Relaxed point defects in HfZr5N5 (C2/m)

Each is one defect in a periodic cell, named by the atoms that it adds and removes. Nearby atoms may have rearranged, and its site needn't be the most stable one. Unless it was free, the lattice is the bulk crystal's, which may come from another functional.

One interstitial Fe atom (FeHf6N30Zr30), relaxed in PBEsol with the lattice free:
67
Lattice="-3.0524 -6.8464 -6.1132 6.1048 0 12.2264 -10.2161 0 0.0013" pbc="T T T"
Zr -12.133 -4.598 -4.088
Zr -9.165 -4.567 -3.054
N -11.188 -4.579 -2.012
Zr -6.198 -4.598 -2.02
N -6.104 -2.327 -1.996
Zr -1.08 -2.302 -2.015
N -8.18 -4.577 -1
Zr -3.006 -4.589 -0.984
Zr -8.126 -2.299 -0.961
N -3.062 -2.327 -0.975
Hf -10.197 -4.582 0
N -5.082 -4.585 -0.004
N -10.196 -2.295 0.009
Hf -5.081 -2.297 0.005
Hf -10.202 -0.017 0.025
N -5.104 -0.017 0.044
Zr -7.153 -4.581 0.966
N -2.001 -4.553 0.979
N -7.098 -2.302 1.005
Zr -2.056 -2.291 0.988
Zr -7.167 -0.017 0.985
N -1.991 -0.017 1.025
N -9.174 -4.552 2.002
Zr -3.982 -4.578 2.019
Zr -9.08 -2.281 2.025
N -4.09 -2.301 2.017
N -9.2 -0.017 2.011
Zr -3.979 -0.017 2.042
Zr -1.005 -4.52 3.058
Zr -6.113 -2.312 3.059
Zr -1.005 -0.017 3.058
N -3.052 -4.552 4.117
Zr 1.972 -4.578 4.098
N -8.136 -2.301 4.101
Zr -3.146 -2.281 4.093
N -3.026 -0.017 4.107
Zr 1.969 -0.017 4.075
N -0.009 -4.553 5.138
N -5.128 -2.302 5.113
Zr 0.046 -2.291 5.129
Zr -5.06 -0.017 5.133
N -0.019 -0.017 5.092
Zr -5.074 -4.581 5.153
N -7.144 -4.585 6.122
Hf -2.029 -4.582 6.118
Hf -7.145 -2.297 6.113
N -2.03 -2.295 6.109
N -7.122 -0.017 6.074
Hf -2.024 -0.017 6.093
N -4.046 -4.577 7.118
Zr 0.996 -4.589 7.101
Zr -4.1 -2.299 7.079
N 1.052 -2.327 7.092
N -4.024 -0.017 7.108
Zr 0.991 -0.017 7.074
N -1.038 -4.579 8.13
N -6.122 -2.327 8.115
Zr -0.93 -2.302 8.132
Zr -6.037 -0.017 8.133
N -1.068 -0.017 8.108
Zr 2.047 -2.359 9.172
Zr -3.061 -0.017 9.172
Fe 2.047 -0.017 9.172
N -5.054 -0.017 10.237
Zr -0.084 -0.017 10.211
N -2.098 -0.017 11.237
Zr 3.104 -0.017 11.27
